Relaxed surfaces of ErMg2S3 (P-3m1)

Miller indices refer to the conventional cell with roughly a = 3.7 Å, c = 9.3 Å. A slab's termination, or an adsorbate's site, needn't be the most stable one. Unless it was free, the lattice is the bulk crystal's, which may come from another functional.

A (10-12) slab (5 Er, 10 Mg and 15 S atoms), relaxed in r2SCAN:
30
Lattice="3.7 0 0 0 11.3513 0 0 0 26.0221" pbc="T T F"
S 1.85 5.728 7.494
S 1.85 2.057 7.674
S 1.85 9.751 7.686
Mg 0 3.938 7.823
Mg 0 0.237 7.884
Er 0 7.693 7.879
Mg 1.85 2.093 10.281
S 0 3.919 10.316
Er 1.85 5.955 10.284
Mg 1.85 9.751 10.339
S 0 0.248 10.393
S 0 7.947 10.476
S 1.85 2.108 12.946
Mg 0 0.268 12.976
Er 0 4.115 13.011
Mg 0 7.962 13.046
S 1.85 9.791 13.011
S 1.85 6.122 13.076
S 0 0.283 15.546
S 0 7.982 15.629
Er 1.85 2.275 15.738
S 0 4.311 15.706
Mg 1.85 6.137 15.741
Mg 1.85 9.831 15.683
Er 0 0.537 18.143
Mg 0 7.993 18.138
Mg 0 4.293 18.199
S 1.85 6.174 18.348
S 1.85 9.83 18.336
S 1.85 2.502 18.528

A (10-13) slab (5 Er, 10 Mg and 15 S atoms), relaxed in r2SCAN with the first 11 atoms held:
30
Lattice="3.7 0 0 1.85 13.4234 0 0 0 26.1485" pbc="T T F"
Er 3.7 6.539 11.323
S 1.85 8.495 11.799
Mg 3.7 10.293 12.113
S 1.85 12.104 12.441
Mg 1.85 0.492 12.769
S 3.7 2.289 13.083
Er 1.85 4.245 13.559
S 3.7 6.2 14.035
Mg 1.85 7.998 14.35
S 3.7 9.809 14.678
Mg 1.85 11.62 15.006
Mg 1.85 1.378 7.719
S 3.7 3.364 7.926
Mg 1.85 5.035 8.429
S 3.7 6.957 8.558
Er 1.85 8.814 9.211
Mg 1.85 12.668 9.388
S 3.7 10.756 9.454
S 1.85 0.991 10.288
Mg 3.7 2.757 10.416
S 1.85 4.599 10.892
S 1.85 0.014 15.362
Er 3.7 2.043 15.882
S 1.85 3.964 16.306
Mg 3.7 5.721 16.473
S 1.85 7.477 16.965
Mg 3.7 9.235 17.105
S 1.85 10.962 17.661
Er 3.7 12.964 17.936
S 3.7 1.231 18.457

A (10-11) slab (5 Er, 10 Mg and 15 S atoms), relaxed in r2SCAN with the first 12 atoms held:
30
Lattice="3.7 0 0 1.85 9.902 0 0 0 29.9075" pbc="T T F"
Mg 1.85 4.123 12.121
S 3.7 2.359 12.646
Mg 1.85 0.595 13.172
S 1.85 8.751 13.704
Er 3.7 6.791 14.162
S 1.85 4.831 14.621
Mg 3.7 3.086 15.153
S 1.85 1.322 15.678
Mg 1.85 9.46 16.204
S 3.7 7.714 16.736
Er 1.85 5.754 17.194
S 3.7 3.795 17.653
S 3.7 0.706 7.523
Er 3.7 8.959 8.171
S 1.85 6.927 8.515
Mg 3.7 5.225 9.215
S 1.85 3.506 9.616
Mg 3.7 1.744 9.794
S 3.7 9.776 10.664
Er 1.85 7.819 11.182
S 3.7 5.907 11.634
Mg 1.85 2.032 18.252
S 3.7 0.244 18.669
Mg 3.7 8.401 19.318
S 1.85 6.585 19.66
Er 3.7 4.672 20.478
S 1.85 2.677 20.773
Mg 3.7 0.805 21.133
S 3.7 9.073 21.759
Mg 1.85 7.072 22.216
